Relaxed structures from a DFT study of these cases:
- (1-ethyl-1,4-cyclohexadiene)(ethylbenzene)ruthenium adsorbed on a full inhibitor layer of pyridine (bound by pyridine → C5H4N* + ½ H2; 4.5 per nm²) on bare TiN(100)
- the reaction [C5H4N]* + Ru(PhEt)(Et-chd) → [C5H4N]Ru(PhEt)* + Et-chd (Ru(PhEt)(Et-chd) = (1-ethyl-1,4-cyclohexadiene)(ethylbenzene)ruthenium) at a full inhibitor layer of pyridine (bound by pyridine → C5H4N* + ½ H2; 4.5 per nm²) on bare TiN(100)
- the reaction Ru(PhEt)(Et-chd) → Ru(PhEt)* + Et-chd* (Ru(PhEt)(Et-chd) = (1-ethyl-1,4-cyclohexadiene)(ethylbenzene)ruthenium) at a full inhibitor layer of pyridine (bound by pyridine → C5H4N* + ½ H2; 4.5 per nm²) on bare TiN(100)
- (1-ethyl-1,4-cyclohexadiene)(ethylbenzene)ruthenium adsorbed on a full inhibitor layer of pyridine (bound by pyridine → C5H4N* + ½ H2; 4.5 per nm²), less one molecule per cell, on bare TiN(100)
- the reaction Ru(PhEt)(Et-chd) → Ru(PhEt)* + Et-chd* (Ru(PhEt)(Et-chd) = (1-ethyl-1,4-cyclohexadiene)(ethylbenzene)ruthenium) at a full inhibitor layer of pyridine (bound by pyridine → C5H4N* + ½ H2; 4.5 per nm²), less one molecule per cell, on bare TiN(100)
- the reaction [C5H4N]* + Ru(PhEt)(Et-chd) → [C5H4N]Ru(PhEt)* + Et-chd (Ru(PhEt)(Et-chd) = (1-ethyl-1,4-cyclohexadiene)(ethylbenzene)ruthenium) at a full inhibitor layer of pyridine (bound by pyridine → C5H4N* + ½ H2; 4.5 per nm²), less one molecule per cell, on bare TiN(100)

They can include metastable forms and reference structures, such as a clean host or a free molecule. Learned potentials proposed many of the starting structures, and made any amorphous part.

A slab (C56H54N88RuTi80), relaxed in r2SCAN+rVV10 with the first 80 atoms held:
279
Lattice="13.3585 0 0 0 13.3585 0 0 0 32.5" pbc="T T F"
N 0 0 6
N 6.679 0 6
Ti 4.676 0.668 6
Ti 11.355 0.668 6
N 2.672 1.336 6
N 9.351 1.336 6
Ti 0.668 2.004 6
Ti 7.347 2.004 6
N 5.343 2.672 6
N 12.023 2.672 6
Ti 3.34 3.34 6
Ti 10.019 3.34 6
N 1.336 4.008 6
N 8.015 4.008 6
Ti 6.011 4.676 6
Ti 12.691 4.676 6
N 4.008 5.343 6
N 10.687 5.343 6
Ti 2.004 6.011 6
Ti 8.683 6.011 6
N 0 6.679 6
N 6.679 6.679 6
Ti 4.676 7.347 6
Ti 11.355 7.347 6
N 2.672 8.015 6
N 9.351 8.015 6
Ti 0.668 8.683 6
Ti 7.347 8.683 6
N 5.343 9.351 6
N 12.023 9.351 6
Ti 3.34 10.019 6
Ti 10.019 10.019 6
N 1.336 10.687 6
N 8.015 10.687 6
Ti 6.011 11.355 6
Ti 12.691 11.355 6
N 4.008 12.023 6
N 10.687 12.023 6
Ti 2.004 12.691 6
Ti 8.683 12.691 6
Ti 0 0 8.112
Ti 6.679 0 8.112
N 4.676 0.668 8.112
N 11.355 0.668 8.112
Ti 2.672 1.336 8.112
Ti 9.351 1.336 8.112
N 0.668 2.004 8.112
N 7.347 2.004 8.112
Ti 5.343 2.672 8.112
Ti 12.023 2.672 8.112
N 3.34 3.34 8.112
N 10.019 3.34 8.112
Ti 1.336 4.008 8.112
Ti 8.015 4.008 8.112
N 6.011 4.676 8.112
N 12.691 4.676 8.112
Ti 4.008 5.343 8.112
Ti 10.687 5.343 8.112
N 2.004 6.011 8.112
N 8.683 6.011 8.112
Ti 0 6.679 8.112
Ti 6.679 6.679 8.112
N 4.676 7.347 8.112
N 11.355 7.347 8.112
Ti 2.672 8.015 8.112
Ti 9.351 8.015 8.112
N 0.668 8.683 8.112
N 7.347 8.683 8.112
Ti 5.343 9.351 8.112
Ti 12.023 9.351 8.112
N 3.34 10.019 8.112
N 10.019 10.019 8.112
Ti 1.336 10.687 8.112
Ti 8.015 10.687 8.112
N 6.011 11.355 8.112
N 12.691 11.355 8.112
Ti 4.008 12.023 8.112
Ti 10.687 12.023 8.112
N 2.004 12.691 8.112
N 8.683 12.691 8.112
Ti 4.676 0.655 10.238
Ti 11.372 0.674 10.221
N 9.349 1.337 10.249
Ti 7.328 2.001 10.227
N 5.336 2.666 10.245
N 12.028 2.681 10.245
Ti 10.023 3.352 10.23
N 8.022 4.014 10.239
Ti 6.031 4.667 10.222
Ti 12.713 4.669 10.225
N 4.003 5.328 10.249
N 10.689 5.358 10.248
Ti 1.977 6.007 10.224
Ti 8.659 6.038 10.223
N 6.673 6.676 10.244
N 13.355 6.684 10.239
Ti 4.682 7.34 10.232
Ti 11.366 7.374 10.244
N 2.676 8.007 10.249
N 9.357 8.028 10.25
Ti 0.675 8.68 10.229
Ti 7.36 8.683 10.241
Ti 3.318 10.02 10.233
Ti 10.009 10.038 10.242
N 1.332 10.686 10.241
Ti 12.688 11.349 10.235
N 4.007 12.016 10.25
N 10.683 12.033 10.243
Ti 1.995 12.697 10.25
Ti 8.67 12.671 10.237
N 6.681 0.001 10.258
N 2.671 1.321 10.263
Ti 0.666 1.994 10.251
Ti 3.328 3.301 10.252
N 1.339 3.994 10.253
N 5.341 9.354 10.258
N 12.02 9.357 10.258
N 8.011 10.684 10.266
Ti 6.026 11.372 10.252
N 13.356 13.356 10.259
N 4.687 0.664 12.233
Ti 9.358 1.357 12.234
Ti 4.001 5.326 12.232
Ti 10.693 5.364 12.232
N 0.673 8.677 12.218
Ti 5.331 9.34 12.247
N 12.677 11.374 12.23
N 11.339 0.731 12.258
N 0.682 1.958 12.316
N 7.389 2.042 12.265
Ti 8.031 4.029 12.342
N 5.983 4.643 12.279
N 12.683 4.725 12.267
N 2.022 5.96 12.269
N 8.715 6.041 12.275
N 7.303 8.651 12.279
N 10.047 10.042 12.324
N 1.966 12.654 12.311
Ti 6.696 0.025 12.442
Ti 5.336 2.667 12.358
Ti 12.011 2.706 12.41
N 3.336 3.326 12.445
N 10.024 3.36 12.414
Ti 1.342 3.978 12.373
Ti 0.005 6.697 12.411
Ti 6.655 6.655 12.412
N 4.669 7.326 12.411
N 11.358 7.354 12.428
Ti 2.681 7.987 12.36
Ti 9.347 8.025 12.361
Ti 12.026 9.376 12.384
N 3.34 10.007 12.414
Ti 1.353 10.667 12.414
N 6.012 11.347 12.43
Ti 4.015 12.002 12.357
Ti 10.659 12.04 12.402
N 8.678 12.706 12.414
Ti 13.323 13.346 12.397
Ti 2.676 1.293 12.458
Ti 7.997 10.671 12.452
N 5.744 2.094 14.418
C 12.713 3.184 14.448
N 0.636 3.681 14.441
N 7.785 4.734 14.409
C 0.789 7.057 14.438
N 2.073 7.539 14.412
N 8.946 8.601 14.428
N 12.706 9.8 14.41
C 0.613 10.312 14.439
N 3.777 12.626 14.399
C 11.255 12.586 14.421
C 3.125 0.469 14.496
C 6.478 0.935 14.469
C 7.007 5.867 14.464
C 8.279 9.804 14.493
N 12.524 13.098 14.474
H 4.823 11.081 15.272
H 8.935 3.315 15.362
H 4.871 3.697 15.379
H 9.767 6.961 15.377
H 3.804 8.043 15.413
H 10.979 9.322 15.406
C 5.476 2.803 15.518
C 8.315 4.195 15.509
H 2.278 4.369 15.484
C 2.787 7.678 15.534
C 9.268 7.915 15.53
C 11.992 9.667 15.529
C 4.274 12 15.471
H 9.492 12.174 15.544
C 13.037 0.142 15.639
H 0.693 0.515 15.61
C 1.268 3.975 15.579
C 10.495 12.576 15.591
C 7.034 0.597 15.708
H 11.056 2.691 15.713
C 12.069 3.079 15.683
C 6.655 6.331 15.736
H 12.542 6.483 15.736
C 0.212 6.829 15.688
C 1.164 10.605 15.688
H 2.169 11 15.739
C 2.943 0.977 15.787
H 6.009 7.202 15.818
C 7.918 10.253 15.769
H 7.676 13.088 15.771
H 2.436 1.925 15.909
H 7.336 11.164 15.857
C 12.327 0.108 16.829
C 5.954 2.451 16.766
C 0.68 3.817 16.825
C 8.06 4.692 16.777
C 2.266 7.391 16.785
C 9.016 8.392 16.805
C 12.491 9.975 16.779
C 4.118 12.485 16.756
C 11.015 13.02 16.8
C 3.415 0.315 16.911
C 6.786 1.343 16.853
C 12.721 3.388 16.873
C 7.168 5.749 16.891
C 0.936 6.997 16.86
C 8.322 9.589 16.923
C 0.436 10.441 16.857
H 4.83 9.673 17.211
H 5.713 3.057 17.63
H 8.504 4.218 17.644
H 4.552 11.963 17.601
H 12.8 0.452 17.74
H 1.238 4.066 17.719
H 2.878 7.506 17.669
H 9.337 7.822 17.668
H 11.858 9.868 17.651
H 10.412 13 17.704
H 7.232 1.06 17.801
H 12.212 3.274 17.825
H 0.476 6.803 17.823
H 0.865 10.703 17.819
H 3.267 0.74 17.9
H 6.891 6.126 17.87
H 8.084 9.993 17.9
C 4.717 9.357 18.242
H 6.596 8.299 18.264
H 7.117 11.889 18.404
H 2.872 10.438 18.565
C 5.724 8.568 18.845
C 3.624 9.796 19.005
H 5.381 0.144 19.141
C 6.809 11.917 19.446
C 5.98 13.081 19.95
H 7.559 7.271 20.122
Ru 5.482 10.364 20.131
C 5.612 8.095 20.19
H 8.305 10.494 20.165
H 6.566 0.549 20.391
C 3.529 9.384 20.365
C 7.471 11.137 20.431
H 6.327 6.14 20.642
C 6.667 7.178 20.749
C 4.479 8.491 20.926
C 5.107 12.329 20.93
H 2.708 9.739 20.976
H 4.064 12.606 21.058
C 5.756 11.543 21.918
C 7.274 11.561 21.87
H 4.365 8.183 21.958
H 7.733 12.529 22.136
C 7.039 7.448 22.202
H 7.361 8.484 22.318
H 7.85 6.792 22.521
H 7.677 10.811 22.555
H 6.197 7.28 22.875
H 3.995 11.022 23.006
C 5.066 11.151 23.194
H 5.447 10.182 23.536
H 4.88 13.164 23.989
C 5.276 12.193 24.295
H 6.338 12.321 24.513
H 4.777 11.898 25.22

A slab (C56H54N88RuTi80), relaxed in r2SCAN+rVV10 with the first 80 atoms held:
279
Lattice="13.3585 0 0 0 13.3585 0 0 0 32.5" pbc="T T F"
N 0 0 6
N 6.679 0 6
Ti 4.676 0.668 6
Ti 11.355 0.668 6
N 2.672 1.336 6
N 9.351 1.336 6
Ti 0.668 2.004 6
Ti 7.347 2.004 6
N 5.343 2.672 6
N 12.023 2.672 6
Ti 3.34 3.34 6
Ti 10.019 3.34 6
N 1.336 4.008 6
N 8.015 4.008 6
Ti 6.011 4.676 6
Ti 12.691 4.676 6
N 4.008 5.343 6
N 10.687 5.343 6
Ti 2.004 6.011 6
Ti 8.683 6.011 6
N 0 6.679 6
N 6.679 6.679 6
Ti 4.676 7.347 6
Ti 11.355 7.347 6
N 2.672 8.015 6
N 9.351 8.015 6
Ti 0.668 8.683 6
Ti 7.347 8.683 6
N 5.343 9.351 6
N 12.023 9.351 6
Ti 3.34 10.019 6
Ti 10.019 10.019 6
N 1.336 10.687 6
N 8.015 10.687 6
Ti 6.011 11.355 6
Ti 12.691 11.355 6
N 4.008 12.023 6
N 10.687 12.023 6
Ti 2.004 12.691 6
Ti 8.683 12.691 6
Ti 0 0 8.112
Ti 6.679 0 8.112
N 4.676 0.668 8.112
N 11.355 0.668 8.112
Ti 2.672 1.336 8.112
Ti 9.351 1.336 8.112
N 0.668 2.004 8.112
N 7.347 2.004 8.112
Ti 5.343 2.672 8.112
Ti 12.023 2.672 8.112
N 3.34 3.34 8.112
N 10.019 3.34 8.112
Ti 1.336 4.008 8.112
Ti 8.015 4.008 8.112
N 6.011 4.676 8.112
N 12.691 4.676 8.112
Ti 4.008 5.343 8.112
Ti 10.687 5.343 8.112
N 2.004 6.011 8.112
N 8.683 6.011 8.112
Ti 0 6.679 8.112
Ti 6.679 6.679 8.112
N 4.676 7.347 8.112
N 11.355 7.347 8.112
Ti 2.672 8.015 8.112
Ti 9.351 8.015 8.112
N 0.668 8.683 8.112
N 7.347 8.683 8.112
Ti 5.343 9.351 8.112
Ti 12.023 9.351 8.112
N 3.34 10.019 8.112
N 10.019 10.019 8.112
Ti 1.336 10.687 8.112
Ti 8.015 10.687 8.112
N 6.011 11.355 8.112
N 12.691 11.355 8.112
Ti 4.008 12.023 8.112
Ti 10.687 12.023 8.112
N 2.004 12.691 8.112
N 8.683 12.691 8.112
Ti 4.676 0.655 10.237
Ti 11.372 0.674 10.222
N 9.35 1.337 10.248
Ti 7.328 2.001 10.226
N 5.336 2.666 10.244
N 12.028 2.681 10.245
Ti 10.024 3.352 10.23
N 8.023 4.014 10.238
Ti 6.031 4.667 10.222
Ti 12.713 4.67 10.227
N 4.002 5.328 10.248
N 10.69 5.358 10.25
Ti 1.976 6.007 10.225
Ti 8.66 6.039 10.225
N 6.673 6.676 10.244
N 13.355 6.684 10.242
Ti 4.683 7.339 10.231
Ti 11.367 7.373 10.247
N 2.676 8.007 10.247
Ti 0.674 8.68 10.23
Ti 7.361 8.682 10.241
Ti 3.317 10.02 10.232
Ti 10.01 10.037 10.242
N 1.332 10.686 10.241
Ti 12.688 11.348 10.236
N 4.006 12.016 10.247
N 10.683 12.033 10.243
Ti 1.994 12.697 10.249
Ti 8.671 12.672 10.237
N 6.681 0.001 10.258
N 2.671 1.321 10.263
Ti 0.665 1.994 10.251
Ti 3.328 3.301 10.252
N 1.339 3.994 10.254
N 9.358 8.028 10.253
N 5.341 9.354 10.256
N 12.02 9.357 10.258
N 8.011 10.683 10.263
Ti 6.026 11.373 10.251
N 13.356 13.356 10.259
N 4.687 0.663 12.232
Ti 9.358 1.356 12.234
Ti 4 5.326 12.231
Ti 10.695 5.366 12.235
N 0.673 8.676 12.22
Ti 5.334 9.339 12.245
N 12.676 11.373 12.231
N 11.338 0.73 12.259
N 0.682 1.958 12.316
N 7.389 2.041 12.265
Ti 8.033 4.028 12.338
N 5.983 4.642 12.277
N 12.685 4.726 12.271
N 2.023 5.96 12.27
N 8.716 6.042 12.277
N 7.303 8.65 12.277
N 10.046 10.043 12.325
N 1.964 12.654 12.31
Ti 6.695 0.026 12.444
Ti 5.337 2.667 12.356
Ti 12.011 2.705 12.411
N 3.336 3.325 12.445
N 10.025 3.36 12.414
Ti 1.342 3.976 12.374
Ti 0.013 6.697 12.42
Ti 6.656 6.652 12.414
N 4.671 7.327 12.409
N 11.359 7.355 12.433
Ti 2.685 7.992 12.355
Ti 9.345 8.03 12.368
Ti 12.024 9.372 12.387
N 3.34 10.007 12.411
Ti 1.347 10.669 12.414
Ti 7.996 10.678 12.444
N 6.012 11.348 12.426
Ti 4.013 11.999 12.35
Ti 10.66 12.038 12.403
N 8.678 12.707 12.413
Ti 13.322 13.348 12.397
Ti 2.678 1.292 12.457
N 5.735 2.093 14.415
N 0.638 3.675 14.444
N 7.789 4.72 14.402
N 2.099 7.557 14.406
N 8.929 8.626 14.44
N 12.701 9.785 14.418
C 0.603 10.308 14.437
N 3.77 12.612 14.388
C 11.258 12.575 14.426
C 3.131 0.462 14.496
C 6.471 0.936 14.477
C 12.714 3.178 14.451
C 7.006 5.851 14.465
C 0.822 7.058 14.452
C 8.245 9.82 14.48
N 12.523 13.096 14.473
H 4.767 11.026 15.249
H 8.945 3.297 15.341
H 4.848 3.699 15.358
H 9.745 7.007 15.428
H 3.835 8.108 15.372
H 10.997 9.266 15.437
C 5.454 2.809 15.507
C 8.321 4.173 15.497
H 2.282 4.358 15.487
C 2.827 7.723 15.515
C 12.006 9.627 15.547
C 4.241 11.957 15.453
C 13.045 0.136 15.635
H 0.697 0.518 15.599
C 1.272 3.964 15.582
C 9.218 7.95 15.557
H 9.51 12.13 15.567
C 10.509 12.544 15.605
C 7.017 0.606 15.724
H 11.062 2.676 15.717
C 12.074 3.066 15.687
C 6.647 6.298 15.74
C 0.274 6.823 15.714
C 7.805 10.257 15.735
C 1.168 10.589 15.682
H 2.171 10.989 15.724
C 2.958 0.958 15.792
H 12.613 6.455 15.784
H 5.996 7.163 15.831
H 7.205 11.159 15.794
H 7.662 13.099 15.8
H 2.47 1.916 15.925
C 4.078 12.425 16.742
C 12.347 0.085 16.831
C 5.921 2.464 16.762
C 0.686 3.802 16.828
C 8.06 4.654 16.769
C 2.332 7.444 16.777
C 8.882 8.413 16.818
C 12.522 9.919 16.794
C 11.04 12.982 16.812
C 3.41 0.273 16.911
C 6.757 1.361 16.861
C 12.727 3.371 16.876
C 7.159 5.703 16.888
C 1.014 7.014 16.873
C 8.141 9.584 16.906
C 0.464 10.396 16.861
H 5.012 9.506 17.474
H 5.672 3.076 17.619
H 8.502 4.175 17.633
H 4.481 11.868 17.576
H 12.825 0.425 17.741
H 1.245 4.048 17.722
H 2.952 7.59 17.652
H 9.166 7.843 17.694
H 11.906 9.784 17.675
H 10.449 12.947 17.723
H 7.2 1.09 17.815
H 12.22 3.252 17.829
H 0.572 6.818 17.845
H 0.917 10.635 17.819
H 3.271 0.693 17.904
H 6.874 6.064 17.871
H 7.81 9.958 17.87
C 4.92 9.283 18.532
H 6.669 8.026 18.585
H 5.988 12.687 18.661
H 3.196 10.568 18.837
H 8.331 11.87 18.752
C 5.849 8.44 19.157
C 3.892 9.886 19.308
C 6.406 12.341 19.6
C 7.898 12.124 19.721
H 3.773 12.898 19.889
H 5.027 1.699 19.989
H 6.265 5.496 20.132
H 8.462 12.988 20.117
Ru 5.806 10.385 20.303
H 8.611 10.132 20.53
C 5.777 8.195 20.56
C 7.873 10.92 20.638
H 7.758 7.437 20.731
C 3.734 9.55 20.68
C 5.659 12.484 20.798
C 4.323 13.172 20.795
C 4.473 1.337 20.858
H 3.5 1.834 20.873
C 6.377 5.831 21.166
C 6.789 7.304 21.222
C 4.67 8.708 21.298
H 2.923 9.983 21.252
H 7.12 5.195 21.649
H 3.725 12.825 21.645
H 5.419 5.676 21.666
H 5.02 1.641 21.753
C 7.143 11.064 21.845
C 6.463 12.395 22.083
H 6.918 7.613 22.263
H 7.151 13.241 22.26
H 4.59 8.488 22.357
H 7.311 10.384 22.674
H 5.79 12.333 22.941

A slab (C51H50N87RuTi80), relaxed in r2SCAN+rVV10 with the first 80 atoms held:
269
Lattice="13.3585 0 0 0 13.3585 0 0 0 32.5" pbc="T T F"
N 0 0 6
N 6.679 0 6
Ti 4.676 0.668 6
Ti 11.355 0.668 6
N 2.672 1.336 6
N 9.351 1.336 6
Ti 0.668 2.004 6
Ti 7.347 2.004 6
N 5.343 2.672 6
N 12.023 2.672 6
Ti 3.34 3.34 6
Ti 10.019 3.34 6
N 1.336 4.008 6
N 8.015 4.008 6
Ti 6.011 4.676 6
Ti 12.691 4.676 6
N 4.008 5.343 6
N 10.687 5.343 6
Ti 2.004 6.011 6
Ti 8.683 6.011 6
N 0 6.679 6
N 6.679 6.679 6
Ti 4.676 7.347 6
Ti 11.355 7.347 6
N 2.672 8.015 6
N 9.351 8.015 6
Ti 0.668 8.683 6
Ti 7.347 8.683 6
N 5.343 9.351 6
N 12.023 9.351 6
Ti 3.34 10.019 6
Ti 10.019 10.019 6
N 1.336 10.687 6
N 8.015 10.687 6
Ti 6.011 11.355 6
Ti 12.691 11.355 6
N 4.008 12.023 6
N 10.687 12.023 6
Ti 2.004 12.691 6
Ti 8.683 12.691 6
Ti 0 0 8.112
Ti 6.679 0 8.112
N 4.676 0.668 8.112
N 11.355 0.668 8.112
Ti 2.672 1.336 8.112
Ti 9.351 1.336 8.112
N 0.668 2.004 8.112
N 7.347 2.004 8.112
Ti 5.343 2.672 8.112
Ti 12.023 2.672 8.112
N 3.34 3.34 8.112
N 10.019 3.34 8.112
Ti 1.336 4.008 8.112
Ti 8.015 4.008 8.112
N 6.011 4.676 8.112
N 12.691 4.676 8.112
Ti 4.008 5.343 8.112
Ti 10.687 5.343 8.112
N 2.004 6.011 8.112
N 8.683 6.011 8.112
Ti 0 6.679 8.112
Ti 6.679 6.679 8.112
N 4.676 7.347 8.112
N 11.355 7.347 8.112
Ti 2.672 8.015 8.112
Ti 9.351 8.015 8.112
N 0.668 8.683 8.112
N 7.347 8.683 8.112
Ti 5.343 9.351 8.112
Ti 12.023 9.351 8.112
N 3.34 10.019 8.112
N 10.019 10.019 8.112
Ti 1.336 10.687 8.112
Ti 8.015 10.687 8.112
N 6.011 11.355 8.112
N 12.691 11.355 8.112
Ti 4.008 12.023 8.112
Ti 10.687 12.023 8.112
N 2.004 12.691 8.112
N 8.683 12.691 8.112
Ti 4.68 0.658 10.237
Ti 11.37 0.673 10.227
Ti 7.329 2.003 10.228
N 12.027 2.679 10.25
Ti 10.025 3.35 10.234
N 8.023 4.013 10.243
Ti 6.029 4.668 10.228
Ti 12.717 4.672 10.229
N 10.687 5.348 10.248
Ti 1.98 6.01 10.237
Ti 8.657 6.035 10.223
N 6.67 6.676 10.245
N 13.354 6.677 10.241
Ti 4.673 7.338 10.238
Ti 11.354 7.346 10.234
N 2.677 8.007 10.248
Ti 0.681 8.647 10.207
Ti 7.353 8.679 10.242
N 12.016 9.354 10.239
Ti 3.344 10.013 10.231
Ti 9.987 10.043 10.223
N 1.334 10.689 10.234
Ti 6.025 11.373 10.247
Ti 12.667 11.376 10.215
N 10.681 12.033 10.244
Ti 2.007 12.726 10.231
Ti 8.681 12.672 10.24
N 6.685 0.001 10.254
N 13.356 0 10.253
N 2.673 1.332 10.259
N 9.351 1.336 10.252
Ti 0.659 1.993 10.255
N 5.337 2.668 10.251
Ti 3.328 3.304 10.257
N 1.34 3.995 10.262
N 4.001 5.329 10.257
N 9.354 8.026 10.25
N 5.345 9.352 10.257
N 8.004 10.684 10.26
N 4.008 12.017 10.25
N 4.689 0.659 12.236
Ti 9.358 1.348 12.239
Ti 3.998 5.33 12.244
Ti 10.693 5.358 12.235
Ti 12.02 9.352 12.216
Ti 1.342 10.682 12.206
N 11.341 0.707 12.293
N 0.686 1.962 12.319
N 7.393 2.04 12.262
Ti 8.032 4.029 12.35
N 5.984 4.645 12.292
N 12.679 4.719 12.281
N 2.015 5.977 12.312
N 8.72 6.042 12.268
N 7.307 8.648 12.29
N 0.65 8.722 12.251
Ti 5.328 9.341 12.25
N 10.046 10.044 12.29
N 12.706 11.317 12.269
N 1.962 12.661 12.294
Ti 6.694 0.007 12.43
Ti 2.682 1.307 12.449
Ti 5.347 2.663 12.367
Ti 12.018 2.684 12.419
N 3.339 3.329 12.447
N 10.024 3.354 12.414
Ti 1.33 3.986 12.387
Ti 0.005 6.696 12.41
Ti 6.662 6.662 12.415
N 4.668 7.332 12.417
N 11.354 7.358 12.411
Ti 2.664 8.006 12.36
Ti 9.357 8.036 12.363
N 3.328 10.015 12.404
Ti 7.992 10.674 12.439
N 6.009 11.346 12.429
Ti 4.003 12.007 12.358
Ti 10.674 12.021 12.413
N 8.684 12.7 12.416
Ti 13.33 13.34 12.38
N 5.794 2.052 14.42
N 7.823 4.762 14.417
N 1.937 7.78 14.436
N 9.071 8.729 14.445
N 3.674 12.621 14.414
C 3.132 0.518 14.489
C 6.506 0.879 14.45
C 12.729 3.099 14.463
N 0.598 3.716 14.461
C 7.075 5.917 14.458
C 0.689 7.208 14.452
C 8.262 9.84 14.476
C 11.408 12.335 14.455
N 12.638 12.936 14.455
H 4.44 10.945 15.339
H 8.981 3.363 15.39
H 5.01 3.681 15.405
H 3.483 8.701 15.445
H 0.876 0.318 15.515
C 5.591 2.769 15.527
C 8.386 4.262 15.52
H 2.117 4.644 15.512
H 10.161 7.299 15.452
C 4.005 11.927 15.509
C 1.157 4.14 15.6
C 9.514 8.164 15.571
C 2.489 8.272 15.552
C 13.277 13.184 15.601
C 7.087 0.51 15.669
H 11.155 2.365 15.721
C 12.105 2.891 15.697
C 6.814 6.468 15.713
H 12.404 6.677 15.721
C 0.02 7.152 15.68
C 7.769 10.234 15.726
H 9.872 11.518 15.701
C 10.844 11.994 15.687
H 7.716 12.986 15.7
C 2.983 1.066 15.771
H 6.206 7.367 15.774
H 7.053 11.048 15.771
H 2.577 2.067 15.867
C 6.89 1.258 16.823
C 6.105 2.402 16.758
C 0.551 3.977 16.836
C 8.21 4.833 16.771
C 0.575 7.685 16.836
C 1.838 8.262 16.773
C 9.149 8.616 16.829
C 3.83 12.425 16.786
C 12.76 12.843 16.84
C 3.318 0.353 16.913
C 12.682 3.327 16.883
C 7.375 5.937 16.872
C 8.212 9.639 16.904
C 11.514 12.233 16.882
H 4.783 5.139 17.076
H 5.93 3.024 17.624
H 8.69 4.396 17.638
H 2.31 8.695 17.645
H 4.107 11.83 17.648
H 1.031 4.371 17.721
H 9.546 8.134 17.713
H 13.329 13.06 17.736
H 7.347 0.962 17.763
H 12.179 3.169 17.833
H 7.172 6.385 17.839
H 0.034 7.651 17.777
H 11.067 11.946 17.829
H 3.182 0.792 17.897
H 7.847 9.981 17.867
C 4.181 5.223 17.972
H 3.754 3.102 18.089
H 4.541 7.341 18.208
C 3.6 4.068 18.557
C 4.054 6.462 18.612
H 7.071 3.53 19.255
H 1.222 2.681 19.569
C 2.756 4.147 19.709
C 3.297 6.54 19.815
H 8.005 5.746 19.896
H 2.783 2.065 20.053
C 2.087 2.896 20.21
C 6.74 4.02 20.164
Ru 4.81 4.986 20.159
C 2.593 5.408 20.312
H 3.219 7.484 20.341
C 7.517 5.201 20.707
H 5.52 2.353 20.857
C 5.876 3.356 21.072
H 1.999 5.51 21.211
H 6.367 7.086 21.215
C 6.359 6 21.264
H 8.297 4.941 21.445
C 1.657 2.931 21.669
H 0.861 3.657 21.84
H 1.282 1.956 21.981
C 5.489 5.344 22.175
H 2.501 3.196 22.31
C 5.83 3.896 22.484
H 4.338 7.067 22.689
H 5.014 3.435 23.048
H 6.756 3.753 23.067
C 4.633 6.114 23.14
H 3.71 5.558 23.339
H 6.271 6.952 24.293
C 5.362 6.371 24.461
H 5.651 5.432 24.936
H 4.73 6.92 25.163
